Relaxed surfaces of Al2RhLi (Fm-3m)

Miller indices refer to the conventional cell with roughly a = 6.0 Å. A slab's termination, or an adsorbate's site, needn't be the most stable one. Unless it was free, the lattice is the bulk crystal's, which may come from another functional.

A (111) slab (20 Al, 10 Li and 10 Rh atoms), relaxed in r2SCAN+rVV10:
40
Lattice="4.2301 0 0 0 7.3267 0 0 0 31.6092" pbc="T T F"
Li 0 2.434 7.005
Al 2.115 1.117 8.192
Al 0 4.948 8.169
Rh 2.115 3.616 8.852
Rh 0 0.016 9.037
Al 2.115 6.054 9.639
Al 0 2.467 9.74
Li 2.115 1.189 10.689
Li 0 4.907 10.685
Al 2.115 3.662 11.435
Al 0 7.322 11.54
Rh 0 2.445 12.339
Rh 2.115 6.1 12.349
Al 2.115 1.222 13.229
Al 0 4.882 13.22
Li 2.115 3.663 14.061
Li 0 7.325 14.107
Al 0 2.446 14.931
Al 2.115 6.1 14.944
Rh 2.115 1.221 15.805
Rh 0 4.884 15.805
Al 2.115 3.669 16.665
Al 0 7.323 16.679
Li 0 2.444 17.502
Li 2.115 6.106 17.549
Al 2.115 1.22 18.38
Al 0 4.887 18.389
Rh 2.115 3.669 19.26
Rh 0 7.324 19.27
Al 0 2.447 20.069
Al 2.115 6.107 20.175
Li 2.115 1.253 20.92
Li 0 4.862 20.925
Al 0 7.302 21.869
Al 2.115 3.715 21.97
Rh 0 2.427 22.573
Rh 2.115 6.153 22.757
Al 2.115 1.325 23.418
Al 0 4.821 23.44
Li 0 0.008 24.604

A (111) slab (10 Al, 5 Li and 5 Rh atoms), relaxed in r2SCAN+rVV10 with the first 10 atoms held:
20
Lattice="4.2301 0 0 -2.115 3.6634 0 0 0 30.7458" pbc="T T F"
Al 0 0 11.487
Rh 0 2.442 12.351
Al 2.115 1.221 13.214
Li 0 0 14.078
Al 0 2.442 14.941
Rh 2.115 1.221 15.805
Al 0 0 16.668
Li 0 2.442 17.532
Al 2.115 1.221 18.395
Rh 0 0 19.258
Li 0 2.442 7.006
Al 2.115 1.221 8.217
Rh 0 0 8.883
Al 0 2.442 9.754
Li 2.115 1.221 10.699
Al 0 2.442 20.097
Li 2.115 1.221 20.921
Al 0 0 21.973
Rh 0 2.442 22.596
Al 2.115 1.221 23.414

A (110) slab (14 Al, 7 Li and 7 Rh atoms), relaxed in r2SCAN+rVV10:
28
Lattice="4.2301 0 0 0 5.9822 0 0 0 27.0302" pbc="T T F"
Li 0 2.991 6.533
Rh 0 0 7.275
Al 2.115 1.398 7.259
Al 2.115 4.585 7.259
Al 0 1.522 9.222
Al 0 4.46 9.222
Rh 2.115 2.991 9.316
Li 2.115 0 9.39
Rh 0 0 11.392
Al 2.115 1.496 11.42
Li 0 2.991 11.377
Al 2.115 4.486 11.42
Li 2.115 0 13.515
Al 0 1.495 13.515
Rh 2.115 2.991 13.515
Al 0 4.487 13.515
Rh 0 0 15.638
Al 2.115 1.496 15.61
Al 2.115 4.486 15.61
Li 0 2.991 15.653
Li 2.115 0 17.64
Rh 2.115 2.991 17.715
Al 0 1.522 17.809
Al 0 4.46 17.809
Rh 0 0 19.755
Al 2.115 1.398 19.771
Al 2.115 4.585 19.771
Li 0 2.991 20.498

A (331) slab (32 Al, 16 Li and 16 Rh atoms), relaxed in r2SCAN+rVV10:
64
Lattice="8.4602 0 0 2.115 9.2192 0 0 0 25.3194" pbc="T T F"
Li 4.231 3.001 7.026
Al 2.045 1.416 7.684
Al 6.418 1.413 7.689
Li 6.358 6.109 7.912
Rh 4.228 0.087 7.952
Li 2.109 6.171 7.972
Rh 2.123 9.175 8.038
Al 4.272 7.858 8.262
Al 8.424 7.891 8.255
Al 8.464 4.709 8.958
Al 4.234 4.835 9
Rh 2.146 3.409 9.264
Rh 6.321 3.398 9.274
Al 8.465 1.974 9.509
Al 4.231 1.935 9.581
Li 2.098 0.484 10.022
Li 6.365 0.488 10.034
Al 6.345 8.216 10.19
Al 2.116 8.198 10.263
Rh 4.235 6.804 10.637
Rh 8.46 6.781 10.592
Al 2.117 5.371 10.873
Al 6.348 5.377 10.857
Li 4.231 3.871 11.337
Li 8.46 3.868 11.333
Al 2.11 2.434 11.61
Al 6.35 2.43 11.62
Rh 4.231 0.96 12.011
Rh 8.461 0.956 12.02
Al 4.23 8.725 12.324
Al 8.464 8.708 12.33
Li 6.338 7.289 12.632
Li 2.122 7.267 12.688
Al 4.23 5.831 12.995
Al 8.456 5.849 12.989
Rh 2.114 4.378 13.309
Rh 6.345 4.382 13.3
Al 4.235 2.904 13.709
Al 8.456 2.907 13.699
Li 2.114 1.467 13.982
Li 6.345 1.469 13.986
Al 6.343 9.186 14.447
Al 2.112 9.18 14.462
Rh 4.226 7.752 14.682
Rh 8.461 7.776 14.727
Al 2.115 6.341 15.129
Al 6.344 6.359 15.057
Li 8.44 4.849 15.285
Li 4.247 4.854 15.298
Al 2.114 3.403 15.738
Al 6.34 3.363 15.811
Rh 8.484 1.94 16.045
Rh 4.199 1.928 16.056
Al 2.112 0.503 16.32
Al 6.342 0.629 16.362
Al 4.188 6.699 17.058
Al 8.497 6.665 17.065
Rh 6.338 5.381 17.281
Li 6.351 8.385 17.347
Rh 2.117 5.251 17.367
Li 2.102 8.447 17.408
Al 4.3 3.921 17.635
Al 8.387 3.924 17.631
Li 2.114 2.336 18.293

A (210) slab (32 Al, 16 Li and 16 Rh atoms), relaxed in r2SCAN+rVV10:
64
Lattice="5.9822 0 0 0 13.3767 0 0 0 25.0414" pbc="T T F"
Li 2.991 12.566 6.472
Al 1.654 1.556 7.317
Al 4.328 1.556 7.317
Li 0 7.108 7.508
Li 2.991 9.138 7.929
Rh 2.991 6.557 8.012
Rh 0 13.296 8.002
Al 1.516 4.681 8.471
Al 4.466 4.681 8.471
Al 1.536 11.391 8.637
Al 4.446 11.391 8.637
Li 0 2.596 9.118
Rh 2.991 2.712 9.11
Rh 0 9.391 9.259
Al 1.549 7.43 9.804
Al 4.433 7.43 9.804
Al 1.537 0.613 9.885
Al 4.446 0.613 9.885
Rh 0 5.355 10.425
Li 2.991 5.351 10.457
Li 0 12.026 10.618
Rh 2.991 12.046 10.742
Al 1.49 3.33 11.127
Al 4.493 3.33 11.127
Al 1.568 9.952 11.101
Al 4.414 9.952 11.101
Li 0 8.029 11.849
Rh 0 1.362 11.9
Li 2.991 1.371 11.883
Rh 2.991 7.991 11.946
Al 1.499 5.96 12.414
Al 4.484 5.96 12.414
Al 1.492 12.767 12.628
Al 4.49 12.767 12.628
Rh 2.991 3.989 13.141
Rh 0 10.736 13.095
Li 0 3.979 13.158
Li 2.991 10.698 13.192
Al 1.502 2.02 13.914
Al 4.481 2.02 13.914
Al 1.423 8.776 13.94
Al 4.559 8.776 13.94
Rh 0 6.682 14.3
Li 2.991 6.702 14.423
Li 0 0 14.585
Rh 2.991 13.373 14.617
Al 1.454 4.737 15.156
Al 4.528 4.737 15.156
Al 1.442 11.297 15.238
Al 4.54 11.297 15.238
Rh 2.991 9.336 15.782
Rh 0 2.638 15.932
Li 2.991 2.755 15.923
Al 1.455 7.337 16.405
Al 4.527 7.337 16.405
Al 1.475 0.67 16.571
Al 4.507 0.67 16.571
Rh 2.991 5.431 17.039
Rh 0 12.171 17.029
Li 0 9.589 17.112
Li 2.991 11.619 17.533
Al 1.337 3.795 17.724
Al 4.645 3.795 17.724
Li 0 6.161 18.57
